Relaxed structures: amorphous SiO2/HfO2 with an oxide layer of 75% Sm and 25% Bi

Each slab has the added oxide between SiO2 below and HfO2 above. Learned potentials melted, quenched and relaxed it. DFT then relaxed only its middle, for up to 12 steps.

A slab (Bi2Hf24O108Si24Sm6), relaxed in r2SCAN:
164
Lattice="10.5 0 0 0 10.5 0 0 0 30" pbc="T T F"
O 8.34 2.939 5.43
O 9.342 5.638 5.67
O 2.795 9.296 5.861
O 4.373 0.968 6.018
O 0.444 3.66 6.029
O 0.24 7.899 5.994
Si 9.357 4.074 6.116
O 2.63 5.498 6.135
O 7.881 7.636 6.391
O 5.598 9.187 6.441
Si 9.432 7.019 6.537
O 2.979 3.093 6.635
O 5.832 3.13 6.559
Si 4.148 9.952 6.566
O 5.072 6.774 6.728
Si 1.552 8.604 6.733
Si 7.42 2.819 6.839
Si 1.805 4.212 6.76
Si 4.413 2.364 6.867
Si 6.339 7.835 7.005
Si 3.541 6.37 7.183
O 8.438 3.956 7.515
O 2.469 7.542 7.598
O 0.802 9.751 7.597
O 7.462 1.465 7.772
O 9.897 6.681 8.078
O 1.189 4.68 8.217
O 3.784 10.035 8.158
O 4.423 2.023 8.455
O 3.766 5.393 8.458
O 6.7 7.83 8.582
Si 0.62 0.262 8.836
O 9.77 1.144 8.823
O 1.883 1.278 8.837
Si 3.447 0.871 9.02
Si 0.252 5.694 9.078
Si 8.202 1.289 9.226
O 7.618 5.507 9.851
Si 6.905 6.956 9.942
O 7.983 2.705 9.992
O 9.934 4.562 9.961
Si 4.074 5.715 10.07
O 0.672 9.783 10.1
O 7.776 10.486 10.051
O 0.689 6.719 10.209
Si 8.437 4.218 10.448
O 5.417 6.538 10.354
O 3.705 0.536 10.569
O 4.054 4.271 10.801
O 3.062 6.7 10.853
O 7.703 7.978 10.947
Si 7.968 9.536 11.356
Si 1.612 6.848 11.515
Si 0.596 9.677 11.694
O 9.479 9.728 12.026
Si 3.146 0.806 12.052
O 8.222 4.138 12.062
O 1.251 8.285 12.162
O 1.59 0.347 12.281
Si 4.209 3.676 12.304
O 3.256 2.368 12.426
O 6.857 10.04 12.411
O 5.748 3.282 12.56
O 1.382 5.768 12.686
O 4.155 0 13.053
Si 7.087 3.954 13.226
O 5.222 8.077 13.201
Si 5.586 9.605 13.338
O 3.694 4.752 13.418
O 6.754 5.416 13.855
Si 2.179 5.176 13.99
O 7.536 3.192 14.596
O 1.372 4.048 14.717
Bi 8.903 7.753 14.653
O 5.854 10.053 14.863
O 2.616 6.347 15.039
Sm 4.974 6.795 14.982
O 1.411 9.229 15.024
Sm 3.446 0.057 15.422
O 8.791 9.683 15.545
O 1.558 1.292 15.817
Hf 7.334 4.886 15.85
O 7.336 6.955 15.767
O 10.357 7.065 15.967
Hf 0.149 10.402 16.096
Hf 1.713 7.712 16.343
O 3.747 8.434 16.252
O 5.468 4.933 16.375
Sm 6.954 0.578 16.525
Sm 0.725 3.186 16.621
O 4.73 1.336 16.653
O 9.105 4.503 16.78
O 9.621 1.493 16.974
O 0.721 9.247 17.552
O 2.409 6.855 18.209
O 2.604 2.905 18.328
O 5.723 10.248 18.323
Sm 4.165 4.864 18.388
O 5.337 6.663 18.528
O 2.883 10.37 18.545
O 5.336 3.064 18.604
O 7.822 6.385 18.567
Sm 4.235 8.492 18.581
O 8.252 10.336 18.576
Hf 4.301 1.373 18.655
O 7.87 3.009 18.653
Bi 9.334 8.157 18.708
Hf 9.015 4.814 18.797
Hf 9.257 1.566 19.009
O 0.016 3.374 19.003
O 10.445 6.134 19.268
O 0.44 1.123 20.011
Hf 1.676 2.954 20.109
Hf 6.559 6.621 20.146
Hf 1.616 6.76 20.12
Hf 6.813 10.109 20.146
Hf 6.549 3.136 20.232
O 0.436 8.524 20.152
Hf 1.72 10.085 20.151
O 5.583 1.271 20.347
O 2.498 4.858 20.43
O 5.489 4.88 20.396
O 5.666 8.473 20.372
O 2.928 1.416 20.622
O 8.1 4.755 20.641
O 2.916 8.35 20.585
O 8.159 8.345 20.561
O 8.134 1.378 20.687
O 1.719 3.11 22.285
O 6.97 3.11 22.276
O 1.72 6.609 22.287
O 6.971 6.609 22.276
O 1.719 10.111 22.287
O 6.97 10.111 22.276
O 4.245 3.105 22.481
O 9.497 3.107 22.476
O 4.245 6.604 22.479
O 9.498 6.607 22.474
O 4.245 10.105 22.481
O 9.496 10.105 22.477
Hf 3.132 1.356 22.773
Hf 8.384 1.356 22.761
Hf 3.132 4.855 22.772
Hf 8.384 4.856 22.761
Hf 3.133 8.355 22.771
Hf 8.384 8.355 22.76
Hf 0.467 3.105 23.869
Hf 5.721 3.104 23.863
Hf 0.466 6.605 23.868
Hf 5.721 6.604 23.862
Hf 0.467 10.104 23.869
Hf 5.721 10.104 23.863
O 1.761 1.359 24.245
O 7.014 1.358 24.233
O 1.761 4.856 24.244
O 7.013 4.857 24.231
O 1.761 8.358 24.242
O 7.013 8.357 24.23
O 4.574 1.354 24.294
O 9.82 1.355 24.289
O 4.574 4.855 24.294
O 9.82 4.856 24.29
O 4.573 8.354 24.294
O 9.819 8.354 24.291

A slab (Bi2Hf24O108Si24Sm6), relaxed in r2SCAN:
164
Lattice="10.5 0 0 0 10.5 0 0 0 29" pbc="T T F"
O 6.88 1.986 5.107
O 9.453 3.037 5.097
O 0.9 5.006 5.201
O 8.8 5.603 5.322
O 7.811 8.13 5.342
O 8.746 0.333 5.48
O 3.539 5.602 5.498
O 6.226 5.941 5.601
Si 8.409 1.913 5.683
Si 9.922 4.499 5.717
O 1.839 7.519 5.711
O 4.389 0.881 5.76
O 4.967 3.49 5.806
Si 7.684 6.596 5.944
Si 5.539 1.998 6.03
Si 2.026 5.938 5.964
O 10.185 8.838 6.03
O 2.057 10.131 6.012
Si 4.941 5.082 6.117
Si 8.664 9.329 6.091
Si 1.22 8.806 6.454
Si 3.386 0.126 6.801
O 8.416 2.32 7.254
O 10.035 4.465 7.346
O 3.985 9.291 7.487
O 5.978 1.661 7.576
O 1.813 5.718 7.565
O 7.998 6.759 7.558
O 8.048 9.364 7.611
O 4.933 5.23 7.72
O 3.024 1.074 8.045
O 1.68 3.224 8.143
O 1.264 8.725 8.075
Si 0.859 4.606 8.26
O 5.887 7.891 8.269
Si 7.259 2.281 8.37
Si 7.469 8.053 8.41
Si 4.512 8.521 8.788
Si 2.798 2.389 8.929
O 6.738 3.685 9.02
Si 5.239 4.405 9.059
O 4.168 3.2 9.188
O 10.355 0.292 9.299
Si 0.803 9.425 9.434
O 7.83 1.286 9.489
O 3.639 7.376 9.534
O 0.364 4.764 9.755
O 5.007 9.665 9.918
O 7.874 8.078 9.96
O 2.143 9.858 10.198
Si 9.186 0.861 10.274
O 5.195 5.398 10.329
O 10.449 8.352 10.273
O 2.29 1.984 10.459
Si 3.872 6.321 10.796
Si 9.019 8.525 10.998
O 2.729 5.289 11.158
Si 2.33 0.532 11.302
O 9.409 2.146 11.25
O 8.845 10.139 11.335
Si 5.262 10.263 11.419
O 6.201 1.072 11.602
Sm 1.033 4.024 11.663
Bi 7.207 2.89 11.779
O 3.782 0.253 11.972
O 4.214 7.217 12.103
O 8.961 7.701 12.349
O 1.142 0.537 12.35
O 5.927 9.103 12.365
O 10.055 5.31 12.777
Si 10.063 6.879 13.242
O 1.02 7.545 13.189
Si 5.28 7.823 13.16
Sm 9.713 1.008 13.518
O 8.056 2.757 13.607
O 6.209 6.626 13.733
O 0.581 2.791 13.917
Bi 1.906 9.169 14.234
O 4.617 8.445 14.533
O 9.418 6.754 14.734
O 10.37 9.758 14.707
Sm 9.175 4.436 14.773
O 6.47 0.66 15.527
Si 0.745 2.698 15.577
Hf 5.891 6.38 15.725
O 9.667 2.186 15.908
O 0.743 4.285 15.975
O 1.729 8.12 16.042
Hf 5.324 9.743 16.042
O 1.889 1.699 16.089
O 7.376 5.037 16.12
O 4.203 5.593 16.144
O 6.67 8.204 16.327
Sm 9.955 8.211 16.34
O 3.474 10.024 16.847
Sm 7.877 1.307 17.181
Sm 2.402 5.151 17.469
O 8.747 9.726 17.72
O 0.817 6.879 17.914
O 0.808 10.104 17.91
Hf 2.285 1.125 18.048
O 6.687 3.14 18.05
O 8.69 6.808 17.995
Hf 2.221 8.559 18.026
O 6.113 10.06 17.999
O 6.144 6.521 18.082
Hf 7.536 4.99 18.166
O 1.557 3.042 18.264
Hf 7.365 8.362 18.43
O 3.46 7.121 18.547
O 4.115 1.681 18.758
O 9.245 4.548 19.028
O 9.255 1.528 19.131
O 3.999 4.605 19.187
O 3.103 9.905 19.309
Hf 5.318 3.082 19.524
Hf 10.204 6.657 19.549
Hf 10.055 10.153 19.523
Hf 0.083 3.092 19.585
Hf 4.875 6.366 19.629
Hf 4.968 10.337 19.618
O 8.848 8.445 19.901
O 1.125 1.243 20.035
O 6.447 4.897 20.049
O 0.959 8.365 19.976
O 5.956 8.383 19.998
O 0.977 5.003 20.087
O 6.255 1.353 20.151
O 5.092 3.129 21.708
O 10.342 3.124 21.699
O 5.092 6.629 21.706
O 10.34 6.628 21.7
O 5.094 10.132 21.707
O 10.343 10.129 21.703
O 2.372 3.131 21.895
O 7.621 3.131 21.901
O 2.372 6.629 21.899
O 7.622 6.632 21.907
O 2.373 10.128 21.898
O 7.623 10.133 21.902
Hf 1.258 1.378 22.18
Hf 6.507 1.382 22.191
Hf 1.26 4.877 22.181
Hf 6.51 4.881 22.192
Hf 1.26 8.379 22.183
Hf 6.51 8.383 22.189
Hf 3.843 3.129 23.29
Hf 9.097 3.129 23.288
Hf 3.846 6.628 23.291
Hf 9.1 6.629 23.291
Hf 3.845 10.128 23.29
Hf 9.097 10.131 23.29
O 2.7 1.381 23.706
O 5.143 1.379 23.667
O 7.952 1.382 23.715
O 10.395 1.38 23.66
O 2.7 4.878 23.712
O 5.144 4.88 23.666
O 7.954 4.88 23.717
O 10.395 4.877 23.656
O 2.701 8.38 23.713
O 5.144 8.378 23.663
O 7.953 8.385 23.717
O 10.396 8.374 23.659

A slab (Bi2Hf24O108Si24Sm6), relaxed in r2SCAN:
164
Lattice="10.5 0 0 0 10.5 0 0 0 30" pbc="T T F"
O 8.882 0.385 5.287
O 0.942 1.291 5.38
O 3.593 0.827 5.514
O 0.524 9.231 5.51
O 6.196 0.616 5.599
O 0.556 6.672 5.741
Si 10.387 0.167 5.867
O 2.601 3.229 6.022
Si 7.65 1.052 6.133
Si 2.325 1.642 6.123
O 7.774 2.646 6.08
O 9.667 4.363 6.238
O 2.803 8.039 6.246
O 5.389 7.23 6.429
Si 1.197 8.036 6.362
Si 4.857 0.524 6.498
O 7.023 5.058 6.503
O 4.294 5.002 6.834
Si 0.125 5.529 6.808
Si 8.195 3.984 6.859
Si 5.708 5.776 7.091
Si 4.173 8.086 7.106
Si 2.924 4.26 7.237
O 4.696 9.592 7.199
O 10.269 0.291 7.477
O 1.544 5.079 7.468
O 7.701 0.554 7.685
O 2.305 1.253 7.726
O 4.858 1.587 7.756
O 9.619 6.216 7.902
O 0.794 8.129 7.959
O 8.791 8.791 8.382
Si 8.999 10.402 8.387
O 8.339 3.732 8.456
Si 3.509 1.893 8.633
O 3.242 3.494 8.642
O 3.883 7.493 8.6
Si 9.894 7.629 8.638
O 5.988 5.991 8.678
Si 5.162 7.092 9.596
O 9.433 0.28 9.884
O 5.853 8.527 9.949
Si 8.555 4.016 10.014
O 10.2 4.119 10.045
O 3.426 1.359 10.171
O 10.072 7.283 10.194
O 8.055 2.61 10.675
O 6.816 0.363 10.932
O 7.908 5.163 10.889
O 4.86 6.438 11.057
O 1.897 3.27 11.188
O 8.096 8.564 11.202
Si 6.665 9.252 11.153
Si 10.111 0.068 11.322
O 1.004 0.858 11.319
Si 2.343 1.735 11.316
Si 0.529 4.128 11.399
Si 9.481 7.836 11.602
Si 7.691 1.486 11.717
O 1.071 5.567 11.928
O 10.469 9.123 11.912
O 9.072 0.8 12.36
O 10.092 3.524 12.593
Si 4.781 6.128 12.643
O 6.019 9.134 12.608
O 3.473 5.179 12.847
O 9.315 6.883 12.847
O 2.813 1.538 12.863
O 6.972 2.111 13.04
Sm 8.239 5.022 13.112
Si 1.932 5.536 13.287
O 5.994 5.449 13.439
O 4.353 7.471 13.532
Bi 4.295 2.632 13.936
Sm 0.676 2.217 14.126
O 1.894 6.966 14.072
O 1.545 4.328 14.29
Hf 5.418 9.253 14.442
O 5.089 0.79 14.563
Si 3.284 7.375 14.829
Hf 7.15 1.492 14.967
O 8.994 2.286 15.099
O 3.471 8.902 15.344
O 8.15 5.56 15.418
O 2.979 2.417 15.536
O 7.122 10.101 15.485
O 3.72 6.09 15.73
O 6.065 7.877 15.691
O 6.305 2.93 16.033
Sm 6.024 5.731 16.165
O 0.584 1.191 16.285
O 0.327 7.074 16.549
Sm 2.259 4.407 16.568
O 0.05 4.16 16.653
Bi 0.083 9.14 16.702
Hf 9.354 5.838 16.924
Hf 9.671 2.392 17.025
Sm 3.072 0.847 17.282
Sm 6.576 9.067 17.582
O 8.095 1.15 17.739
O 8.217 7.427 17.78
O 5.284 0.951 17.887
O 8.162 4.006 17.893
O 1.821 9.488 17.897
Hf 6.346 2.62 18.065
O 5.149 4.323 18.095
O 5.397 7.17 18.128
O 2.075 2.638 18.167
O 2.351 5.851 18.288
O 9.803 9.418 18.751
O 9.932 5.839 19.027
O 9.949 2.382 19.115
Hf 4.258 5.933 19.061
Hf 8.862 0.608 19.693
Hf 8.888 7.608 19.731
Hf 8.918 4.176 19.82
O 2.881 0.615 19.898
Hf 1.489 9.433 19.905
Hf 1.444 2.395 19.996
O 7.372 2.432 20.004
Hf 1.383 5.899 20.039
O 3.056 7.54 20.014
O 7.527 9.393 19.961
O 3.017 4.306 20.113
O 7.65 5.885 20.227
O 0.351 0.545 20.413
O 0.386 7.726 20.382
O 0.418 4.142 20.554
O 4.939 5.909 21.095
O 4.908 2.388 21.261
O 4.927 9.412 21.261
O 8.338 0.673 21.71
Hf 3.919 0.644 21.773
O 8.326 4.038 21.779
O 8.337 7.738 21.76
O 2.444 9.374 21.84
O 2.455 2.391 21.859
Hf 3.93 4.095 21.867
O 2.433 5.96 21.909
Hf 3.916 7.709 21.861
Hf 6.84 2.403 22.12
Hf 6.839 5.907 22.12
Hf 6.84 9.404 22.123
O 5.949 0.654 22.745
O 5.951 4.155 22.738
O 5.949 7.654 22.747
O 10.425 2.394 22.776
O 10.424 5.9 22.779
O 10.423 9.398 22.788
Hf 9.361 0.652 23.492
Hf 9.363 4.153 23.48
Hf 9.361 7.653 23.488
O 3.002 0.65 23.666
Hf 1.675 2.399 23.713
O 3.004 4.154 23.664
Hf 1.676 5.901 23.715
O 3.006 7.653 23.676
Hf 1.676 9.398 23.718
O 8.147 2.402 23.839
O 8.145 5.896 23.835
O 8.145 9.398 23.846
O 0.636 0.653 24.562
O 0.636 4.147 24.552
O 0.635 7.647 24.56

A slab (Bi2Hf24O108Si24Sm6), relaxed in r2SCAN:
164
Lattice="10.5 0 0 0 10.5 0 0 0 29" pbc="T T F"
O 8.595 2.858 5.036
O 0.786 3.398 5.212
O 10.207 0.818 5.3
O 5.875 2.416 5.357
O 2.65 5.409 5.375
O 3.262 2.797 5.511
Si 10.053 2.413 5.638
O 3.583 8.041 5.584
O 1.741 9.798 5.576
O 4.184 0.282 5.796
Si 7.246 3.088 5.937
Si 2.167 3.931 5.916
Si 4.482 1.883 6.042
O 9.866 8.601 5.995
O 5.073 6.066 6.148
Si 0.245 10.005 6.111
O 7.181 4.684 6.22
Si 3.532 6.531 6.188
O 7.477 7.368 6.186
Si 3.209 9.513 6.172
Si 6.567 6.095 6.723
Si 8.673 8.107 7.019
O 10.048 2.59 7.248
O 7.49 2.323 7.346
O 2.063 4.099 7.55
O 4.572 2.184 7.631
O 2.935 6.519 7.709
O 0.291 10.341 7.701
O 3.147 9.309 7.774
O 8.343 9.506 7.813
Si 8.811 2.454 8.268
O 6.499 6.269 8.344
O 8.938 7.068 8.288
Si 2.335 5.307 8.621
Si 9.527 10.202 8.71
O 8.954 1.129 9.191
Si 4.201 1.983 9.22
O 9.051 3.766 9.185
O 0.78 5.535 9.192
Si 7.798 6.625 9.316
Si 3.568 9.547 9.331
O 4.523 0.36 9.508
O 2.787 2.209 9.924
O 5.218 3.108 9.919
O 3.27 4.975 9.855
O 4.396 8.244 9.89
Si 10.069 4.761 10.027
O 10.041 9.343 9.979
O 2.209 9.677 10.23
O 7.057 7.681 10.322
O 8.793 5.86 10.4
Si 4.552 4.4 10.709
O 5.486 5.752 10.691
Si 5.434 7.405 10.791
Si 0.782 9.699 10.976
O 0.216 4.122 11.327
O 0.41 0.704 11.578
Sm 1.986 2.81 11.99
O 4.044 3.916 12.143
O 0.755 8.656 12.203
O 5.579 7.674 12.338
O 7.327 4.429 12.495
Sm 7.6 6.59 12.49
O 8.59 1.948 12.61
Bi 5.425 1.298 12.811
Si 9.918 1.051 12.884
Si 7.921 3.271 13.412
O 3.519 1.491 13.569
O 9.594 10.113 13.585
O 0.401 2.002 13.705
Si 0.146 8.825 13.757
O 5.704 10.024 13.944
O 1.878 4.051 14.05
O 9.87 7.408 14.057
O 6.684 2.501 14.21
Bi 1.688 6.149 14.206
O 8.955 3.995 14.462
O 7.26 7.62 14.467
O 1.373 9.085 14.769
Si 6.226 8.798 14.862
Hf 0.241 3.275 15.297
O 4.817 8.012 15.3
Sm 3.765 3.379 15.419
O 3.34 5.826 15.499
Sm 3.235 10.487 15.591
O 0.483 5.399 15.797
Sm 8.651 6.295 15.914
O 4.852 1.579 15.954
O 1.879 1.986 15.991
O 5.817 5.416 15.989
Si 4.657 6.567 16.041
O 6.814 9.5 16.211
Sm 6.945 1.469 16.481
O 9.655 2.097 16.458
O 9.239 4.663 17.48
O 1.928 10.299 17.511
O 4.603 6.95 17.645
O 4.425 9.979 17.587
Hf 0.693 1.476 17.69
O 4.166 3.879 17.674
O 7.148 6.948 17.703
O 1.901 7.095 17.726
O 9.83 7.235 17.673
O 9.911 10.274 17.79
O 1.239 3.533 17.882
O 6.989 3.274 17.995
Hf 0.682 5.439 18.022
Hf 6.076 8.89 18.111
Hf 5.899 5.031 18.153
Hf 0.77 8.734 18.189
O 6.987 0.307 18.425
Hf 8.622 3.713 19.137
Hf 3.409 0.036 19.247
O 2.001 1.606 19.312
Hf 3.086 3.386 19.292
Hf 3.298 7.01 19.314
Hf 8.507 6.966 19.302
Hf 8.666 10.398 19.348
O 9.583 1.84 19.487
O 2.177 5.292 19.49
O 7.381 5.252 19.61
O 7.486 8.681 19.572
O 2.193 8.794 19.612
O 4.476 1.777 19.75
O 9.98 5.348 19.75
O 4.711 5.364 19.762
O 4.755 8.713 19.751
O 9.981 8.702 19.799
O 3.514 0.024 21.413
O 8.764 0.03 21.407
O 3.51 3.527 21.411
O 8.759 3.529 21.408
O 3.512 7.027 21.414
O 8.762 7.021 21.411
O 0.789 0.022 21.609
O 6.041 0.024 21.6
O 0.787 3.524 21.614
O 6.037 3.524 21.601
O 0.789 7.018 21.612
O 6.039 7.024 21.602
Hf 4.923 1.773 21.892
Hf 10.175 1.773 21.895
Hf 4.923 5.274 21.891
Hf 10.173 5.271 21.901
Hf 4.923 8.774 21.895
Hf 10.176 8.771 21.894
Hf 2.26 0.021 22.999
Hf 7.511 0.024 22.991
Hf 2.261 3.522 23
Hf 7.507 3.523 22.992
Hf 2.261 7.02 23.001
Hf 7.508 7.022 22.993
O 1.112 1.772 23.425
O 3.554 1.773 23.365
O 6.36 1.774 23.418
O 8.802 1.776 23.363
O 1.114 5.271 23.431
O 3.557 5.274 23.367
O 6.361 5.274 23.416
O 8.802 5.273 23.372
O 1.112 8.77 23.424
O 3.554 8.776 23.37
O 6.362 8.774 23.419
O 8.802 8.777 23.361

A slab (Bi2Hf24O108Si24Sm6), relaxed in r2SCAN:
164
Lattice="10.5 0 0 0 10.5 0 0 0 29" pbc="T T F"
O 2.804 2.815 5.097
O 8.186 3.61 5.079
O 5.684 2.677 5.245
O 4.209 0.537 5.308
O 9.304 6.249 5.335
O 0.268 4.088 5.418
O 7.726 0.898 5.463
O 0.856 7.983 5.52
Si 4.201 2.12 5.67
O 6.186 9.282 5.741
Si 7.235 2.443 5.753
Si 9.264 4.665 5.752
O 3.549 8.567 5.828
O 8.827 8.846 5.761
Si 1.425 3.113 5.989
Si 9.853 7.605 6.071
Si 4.667 9.713 6.129
Si 7.643 9.903 6.154
O 0.707 1.694 6.383
Si 2.077 8.446 6.503
O 1.689 9.894 7.108
O 4.124 2.274 7.276
O 8.797 4.752 7.306
O 7.365 2.613 7.375
O 1.978 3.761 7.374
Si 0.971 0.713 7.666
O 2.145 7.383 7.736
O 10.065 7.369 7.698
O 4.688 10.034 7.717
O 7.71 10.076 7.765
Si 2.926 2.761 8.243
Si 7.881 3.848 8.293
O 10.11 0.345 8.428
O 1.993 1.491 8.673
Si 0.854 7.152 8.701
O 6.6 4.635 8.827
O 0.596 5.585 9.143
Si 8.689 10.296 9.083
Si 4.752 9.558 9.227
O 3.303 3.72 9.488
O 8.957 3.771 9.529
O 3.662 8.564 9.708
O 8.859 8.815 9.77
O 1.052 8.218 9.903
O 6.966 7.038 10.029
Si 6.326 5.553 10.125
O 4.761 5.773 10.111
O 5.941 10.047 10.079
O 8.351 0.855 10.23
Si 10.043 4.883 10.2
Si 3.411 4.998 10.515
O 9.29 6.251 10.739
O 2.502 6.351 10.689
Si 8.37 7.581 10.672
Si 2.458 7.964 10.702
O 0.15 4.001 11.372
O 6.81 4.75 11.462
Sm 10.058 1.709 11.652
O 3.996 0.486 11.897
Bi 6.072 0.693 11.901
O 3.398 4.316 11.936
O 1.37 0.614 12.047
O 2.561 8.737 12.066
O 8.179 8.053 12.218
Si 2.65 10.327 12.599
Si 6.533 5.125 13.023
O 6.096 6.728 13.045
O 6.099 9.482 13.101
O 8.861 0.491 13.231
Si 6.983 8.114 13.311
Si 3.59 4.659 13.514
O 5.263 4.322 13.632
O 9.59 2.818 13.736
O 7.806 4.925 13.99
Bi 10.079 4.845 14.074
O 3.458 6.145 14.072
O 2.776 10.173 14.197
O 2.579 3.677 14.264
Si 8.855 1.498 14.477
O 7.258 1.78 14.872
O 7.158 8.092 14.901
Sm 5.118 6.659 15.44
Sm 6.251 10.197 15.598
O 9.518 1.336 15.931
O 4.425 0.996 16.129
O 9.729 4.689 16.081
Sm 2.826 2.672 16.177
Sm 7.569 3.664 16.181
Hf 2.768 9.831 16.18
O 4.612 8.658 16.256
O 5.524 4.723 16.375
O 1.604 0.902 16.69
O 1.242 8.736 16.727
Hf 10.397 1.407 17.816
O 1.152 3.229 17.824
O 6.543 9.959 17.832
O 9.061 3.059 18.017
O 6.367 6.678 18.028
O 6.485 3.122 18.098
O 3.801 3.231 18.148
O 1.152 6.396 18.055
O 3.902 6.567 18.079
O 9.118 6.584 18.065
O 9.516 10.032 18.125
Hf 10.494 8.143 18.185
O 3.635 9.916 18.188
Hf 10.387 4.835 18.308
Sm 5.138 1.3 18.397
Hf 5.238 4.875 18.438
Hf 5.159 8.315 18.451
O 1.345 1.2 19.392
Hf 2.419 3.059 19.635
Hf 2.529 6.506 19.591
Hf 7.787 6.643 19.616
O 1.384 8.396 19.633
Hf 7.974 10.078 19.585
Hf 7.841 2.999 19.682
O 6.668 8.413 19.848
Hf 2.466 10.097 19.778
O 6.777 1.224 19.89
O 1.353 4.754 19.874
O 6.689 4.875 19.856
O 9.249 1.359 20.019
O 9.206 4.797 20.026
O 3.893 4.85 20.088
O 3.928 8.264 20.112
O 9.2 8.29 20.059
O 3.771 1.328 20.162
O 2.781 3.06 21.752
O 8.032 3.068 21.755
O 2.787 6.566 21.751
O 8.035 6.564 21.756
O 2.785 10.071 21.755
O 8.036 10.065 21.756
O 5.31 3.063 21.949
O 0.063 6.564 21.945
O 5.314 10.066 21.946
O 0.06 3.066 21.951
O 5.313 6.566 21.952
O 0.062 10.065 21.953
Hf 4.196 1.314 22.239
Hf 9.448 1.314 22.239
Hf 4.199 4.814 22.235
Hf 9.446 4.815 22.239
Hf 4.2 8.316 22.237
Hf 9.448 8.314 22.24
Hf 1.533 3.063 23.338
Hf 6.781 3.064 23.339
Hf 1.534 6.563 23.334
Hf 6.785 6.564 23.342
Hf 1.534 10.064 23.341
Hf 6.783 10.065 23.339
O 2.827 1.316 23.715
O 8.075 1.317 23.71
O 2.829 4.814 23.705
O 8.078 4.816 23.714
O 2.828 8.316 23.707
O 8.079 8.314 23.712
O 0.385 1.315 23.767
O 5.634 1.314 23.765
O 0.387 4.817 23.764
O 5.636 4.814 23.764
O 0.387 8.312 23.765
O 5.637 8.318 23.767

A slab (Bi2Hf24O108Si24Sm6), relaxed in r2SCAN:
164
Lattice="10.5 0 0 0 10.5 0 0 0 29" pbc="T T F"
O 7.322 1.73 5.079
O 6.641 9.567 5.158
O 9.236 10.458 5.187
O 7.495 7.1 5.344
O 0.609 8.67 5.303
O 7.77 4.581 5.396
O 1.306 0.767 5.547
Si 7.697 0.242 5.631
O 10.034 6.24 5.61
O 4.83 7.526 5.746
O 2.22 6.694 5.804
Si 0.179 10.134 5.842
Si 6.352 8.117 5.89
O 3.028 2.708 6.017
Si 7.357 3.101 5.985
Si 8.454 5.959 5.987
O 4.219 4.967 6.107
Si 0.727 7.261 6.104
Si 3.73 6.478 6.371
O 5.844 3.1 6.602
Si 1.938 1.7 6.719
Si 4.263 3.494 6.773
O 8.655 2.882 6.914
O 7.672 0.173 7.265
O 0.671 2.4 7.52
O 6.643 8.289 7.473
O 0.143 10.117 7.472
O 8.443 6.073 7.62
O 0.541 7.594 7.705
O 2.887 0.908 7.806
O 3.634 6.554 7.968
Si 9.725 2.888 8.101
Si 7.491 9.409 8.274
O 3.903 3.24 8.366
Si 0.024 8.908 8.553
O 10.012 4.357 8.736
O 8.919 8.848 8.839
Si 8.97 5.503 9.027
Si 3.47 1.806 9.064
O 9.295 1.881 9.247
Si 4.082 6.774 9.478
O 4.816 1.151 9.602
O 6.814 9.976 9.665
O 5.487 6.044 9.752
O 0.972 9.106 9.802
O 7.759 4.832 9.876
O 9.735 6.572 9.991
O 4.101 8.361 9.995
O 2.426 1.942 10.341
Si 5.912 0.519 10.588
O 3.039 6.393 10.719
Si 6.642 5.586 10.795
O 7.474 7.024 11.181
Sm 9.146 1.481 11.31
O 6.878 1.662 11.26
Si 9.115 7.07 11.394
Si 3.429 7.866 11.429
Si 0.774 9.205 11.39
O 0.722 0.307 11.683
O 9.818 8.535 11.738
Si 1.656 1.739 11.771
O 5.202 10.283 11.843
O 6.198 4.724 12.042
O 0.448 2.784 12.091
O 2.087 8.553 12.056
O 9.416 6.067 12.595
O 4.537 7.644 12.573
Bi 6.36 8.724 12.784
O 2.551 1.635 13.075
Sm 6.675 2.79 13.357
O 8.544 1.19 13.52
Bi 3.795 5.176 13.562
O 4.595 3.293 13.982
O 8.472 4.122 14.013
Si 8.686 5.744 14.072
O 7.429 6.707 14.284
Sm 0.302 3.674 14.408
Hf 3.697 1.543 14.726
O 5.655 1.095 14.776
O 5.886 8.771 14.779
O 9.92 9.709 14.784
Si 9.23 0.658 14.905
O 2.202 4.739 14.949
O 9.999 5.934 15.031
O 4.738 5.916 15.252
O 10.196 1.841 15.524
O 3.292 10.227 15.475
O 8.025 0.638 16.042
Sm 0.049 7.95 15.956
Hf 6.246 7.033 16.087
Hf 6.195 10.195 16.156
O 3.082 2.422 16.381
O 2.179 8.008 16.623
O 7.654 5.774 16.783
Si 3.225 9.253 16.795
O 7.543 8.612 16.852
Sm 3.364 5.158 17.033
O 4.778 8.771 17.007
O 5.375 0.628 17.796
Sm 9.099 1.753 17.821
O 5.16 6.396 17.767
O 10.184 3.78 17.922
O 10.308 10.152 17.962
O 2.719 10.326 17.993
O 9.843 7.127 18.086
Hf 3.688 1.739 18.168
O 4.568 3.58 18.152
Hf 8.596 5.123 18.339
O 7.555 3.321 18.509
Hf 8.651 8.954 18.572
O 1.835 5.332 18.937
O 7.781 0.255 18.961
O 2.06 1.952 19.343
Hf 1.091 10.329 19.505
Hf 0.765 3.558 19.62
Hf 5.914 3.771 19.606
O 7.115 5.553 19.629
Hf 0.773 6.963 19.617
Hf 5.602 7.009 19.608
O 7.064 8.445 19.623
O 1.904 8.541 19.644
Hf 5.954 10.338 19.656
O 4.96 1.748 20.043
O 10.088 1.847 19.993
O 9.961 5.249 20.113
O 4.659 8.821 20.097
O 4.624 5.291 20.18
O 9.948 8.79 20.152
O 0.659 0.025 21.748
O 5.909 0.026 21.738
O 0.658 3.524 21.745
O 5.907 3.528 21.738
O 0.66 7.029 21.744
O 5.908 7.025 21.736
O 3.381 0.029 21.931
O 8.634 0.026 21.938
O 3.377 3.526 21.93
O 8.632 3.528 21.938
O 3.382 7.027 21.938
O 8.63 7.03 21.932
Hf 4.497 1.778 22.217
Hf 9.749 1.778 22.23
Hf 4.495 5.276 22.219
Hf 9.745 5.28 22.223
Hf 4.497 8.778 22.217
Hf 9.749 8.777 22.229
Hf 1.916 0.026 23.329
Hf 7.161 0.025 23.324
Hf 1.911 3.525 23.328
Hf 7.158 3.526 23.324
Hf 1.911 7.026 23.328
Hf 7.158 7.026 23.323
O 0.617 1.778 23.705
O 3.061 1.777 23.747
O 5.865 1.779 23.691
O 0.613 5.281 23.696
O 3.055 5.273 23.748
O 5.861 5.277 23.695
O 8.303 5.279 23.747
O 0.619 8.776 23.703
O 3.062 8.78 23.747
O 5.865 8.778 23.692
O 8.306 1.776 23.75
O 8.307 8.774 23.751
